Relaxed structures: Fd-3m MgSc2S4(110) on R3m GeTe(11-20)

1 cell of MgSc2S4(110) on 3 of GeTe(11-20), with [1-10] along [1-102]; the film is strained by +1.1% and −3.8% in the plane and +1.5% along its normal. The learned potential PET-MAD placed the film on the substrate, for up to three pairs of terminations. DFT then relaxed up to 6 Å on each side of the interface, with the rest of the substrate held and the rest of the film rigid, and the same atoms of each slab alone.

The interface (33 Ge, 10 Mg, 40 S, 20 Sc and 33 Te atoms), relaxed in r2SCAN+rVV10:
136
Lattice="4.6005 6.0019 0 -8.358 6.0019 0 0 0 56" pbc="T T F"
Te -0.215 2.761 7.042
Te -4.253 8.762 7.042
Te 0.066 8.762 7.042
Ge -4.338 6.07 7.311
Ge -0.019 6.07 7.311
Ge 4.301 6.07 7.311
Ge -2.24 2.937 8.922
Ge 2.08 2.937 8.922
Ge -1.959 8.939 8.922
Te -6.555 5.783 9.115
Te -2.236 5.783 9.115
Te 2.084 5.783 9.115
Te -0.178 2.795 11.308
Te -4.216 8.796 11.308
Te 0.103 8.796 11.308
Ge -0.087 0.078 11.387
Ge -4.125 6.08 11.387
Ge 0.194 6.08 11.387
Ge -2.038 2.988 13.372
Ge 2.281 2.988 13.372
Te -6.506 5.795 13.372
Te -2.186 5.795 13.372
Te 2.133 5.795 13.372
Ge -1.757 8.99 13.372
Te -0.167 2.794 15.46
Ge -4.057 5.989 15.46
Ge 0.262 5.989 15.46
Ge 4.582 5.989 15.46
Te -4.206 8.796 15.46
Te 0.114 8.796 15.46
Ge -2.038 2.988 17.548
Ge 2.281 2.988 17.548
Te -6.506 5.795 17.548
Te -2.186 5.795 17.548
Te 2.133 5.795 17.548
Ge -1.757 8.99 17.548
Te -0.167 2.794 19.637
Ge -4.057 5.989 19.637
Ge 0.262 5.989 19.637
Ge 4.582 5.989 19.637
Te -4.206 8.796 19.637
Te 0.114 8.796 19.637
Ge -2.038 2.988 21.725
Ge 2.281 2.988 21.725
Te -6.506 5.795 21.725
Te -2.186 5.795 21.725
Te 2.133 5.795 21.725
Ge -1.757 8.99 21.725
Ge -4.193 6.081 23.622
Ge 4.394 6.067 23.749
Te -0.218 2.795 23.823
Ge 0.261 6.059 23.812
Te -4.207 8.799 23.78
Te 0.072 8.799 23.837
Te -6.492 5.812 25.936
Te -2.235 5.804 25.941
Te 2.086 5.83 25.919
Ge -2.227 2.864 26.039
Ge 2.106 3.059 26.051
Ge -1.863 8.964 26.118
Ge -4.31 6.253 27.575
Ge -0.092 0.115 27.916
Te -0.217 2.789 27.882
Ge -0.37 5.746 28.097
Te 0.053 8.669 28.105
Te -4.288 8.873 28.065
S -6.725 6.4 29.776
S -2.016 5.204 29.877
Sc -4.619 4.991 30.002
S 0.817 3.91 31.279
S 2.903 6.663 31.344
Mg -1.442 3.108 31.384
Mg -1.608 7.138 31.433
Sc -6.005 8.091 31.617
S -1.361 9.618 31.617
Sc -3.442 11.255 31.626
S -3.973 6.686 31.779
S -4.666 9.669 33.145
Sc 1.696 5.283 33.176
S -6.956 6.6 33.376
S -2.736 3.66 33.48
Sc -4.841 5.088 33.519
S -0.416 6.657 33.5
S 0.638 3.829 35.194
Mg -3.598 8.933 35.237
Sc -1.543 5.129 35.262
S -3.73 6.513 35.32
S 2.694 6.529 35.259
Sc 0.749 8.128 35.283
Mg 0.307 1.468 35.392
S -1.276 9.703 35.35
S -2.741 3.657 37.042
S -0.393 6.621 37.037
Sc -4.81 5.138 37.186
Sc 1.669 5.136 37.179
S -6.871 6.62 37.327
S -4.621 9.66 37.323
Mg -1.662 2.909 39.09
S 0.632 3.735 39.09
S -3.765 6.539 39.09
S 2.758 6.503 39.089
Mg -1.468 7.36 39.091
Sc -5.743 8.141 39.09
S -1.302 9.772 39.09
Sc -3.451 11.142 39.09
S -6.872 6.621 40.852
S -4.62 9.659 40.857
Sc -4.81 5.136 40.994
Sc 1.669 5.138 41.001
S -2.742 3.658 41.138
S -0.392 6.62 41.142
Mg 0.41 1.358 42.906
S 0.577 3.77 42.904
Sc -1.572 5.14 42.905
S -3.721 6.503 42.904
S 2.714 6.539 42.905
Sc 0.736 8.141 42.905
Mg -3.541 8.911 42.905
S -1.247 9.737 42.905
S -0.368 6.609 44.622
S -2.723 3.638 44.695
Sc -4.745 5.087 44.747
Sc 1.698 5.134 44.918
S -6.826 6.589 44.87
S -4.592 9.638 45.072
Mg -1.555 7.356 46.476
Sc -5.991 8.109 46.63
Sc -3.458 11.368 46.626
S 0.597 3.748 46.711
S 2.781 6.526 46.733
S -3.804 6.654 46.66
S -1.391 9.705 46.681
Mg -1.714 2.948 46.988
Sc -4.708 5.048 48.296
S -6.758 6.548 48.465
S -2.829 3.843 48.91

The strained slab of Fd-3m MgSc2S4(110) alone (10 Mg, 40 S and 20 Sc atoms), relaxed in r2SCAN+rVV10:
70
Lattice="4.6005 6.0019 0 -8.358 6.0019 0 0 0 33.6" pbc="T T F"
S -2.149 5.031 7.211
S -6.585 6.693 7.243
Sc -4.556 5.314 7.604
Mg -1.531 3.191 8.805
S 2.934 6.733 8.827
Mg -1.53 6.913 8.794
S 0.764 3.942 8.853
S -1.253 9.646 8.863
Sc -3.361 11.408 8.976
Sc -6.006 8.172 9.205
S -3.883 6.84 9.385
Sc 1.743 5.354 10.635
S -4.564 9.815 10.565
S -6.926 6.593 10.874
S -2.726 3.686 10.98
Sc -4.81 5.098 11.007
S -0.407 6.703 10.958
S 0.67 3.862 12.666
Sc -1.518 5.154 12.729
Mg -3.604 8.976 12.675
S -3.719 6.542 12.798
S 2.709 6.57 12.752
Sc 0.759 8.152 12.757
S -1.269 9.728 12.809
Mg 0.321 1.504 12.862
S -2.727 3.68 14.512
S -0.379 6.644 14.507
Sc 1.683 5.159 14.649
Sc -4.796 5.161 14.656
S -6.857 6.643 14.797
S -4.607 9.684 14.793
Mg -1.648 2.933 16.56
S 0.646 3.758 16.56
S 2.772 6.527 16.559
S -3.751 6.563 16.56
Mg -1.454 7.384 16.561
Sc -5.729 8.165 16.56
S -1.288 9.795 16.559
Sc -3.437 11.165 16.56
S -6.858 6.644 18.322
S -4.606 9.682 18.327
Sc -4.796 5.159 18.464
Sc 1.683 5.161 18.471
S -2.728 3.682 18.608
S -0.378 6.643 18.612
Mg 0.424 1.382 20.376
S 0.591 3.793 20.375
Sc -1.558 5.163 20.375
S -3.707 6.527 20.374
S 2.728 6.563 20.375
Sc 0.75 8.165 20.375
Mg -3.527 8.935 20.375
S -1.233 9.76 20.375
S -0.354 6.633 22.093
S -2.709 3.662 22.165
Sc -4.731 5.111 22.217
S -6.812 6.613 22.34
Sc 1.712 5.158 22.388
S -4.578 9.662 22.542
Mg -1.541 7.38 23.946
S -3.79 6.678 24.131
Sc -5.977 8.132 24.101
Sc -3.444 11.392 24.096
S 0.611 3.772 24.181
S 2.795 6.55 24.203
S -1.377 9.729 24.151
Mg -1.7 2.972 24.458
Sc -4.694 5.072 25.766
S -6.744 6.572 25.935
S -2.815 3.866 26.38
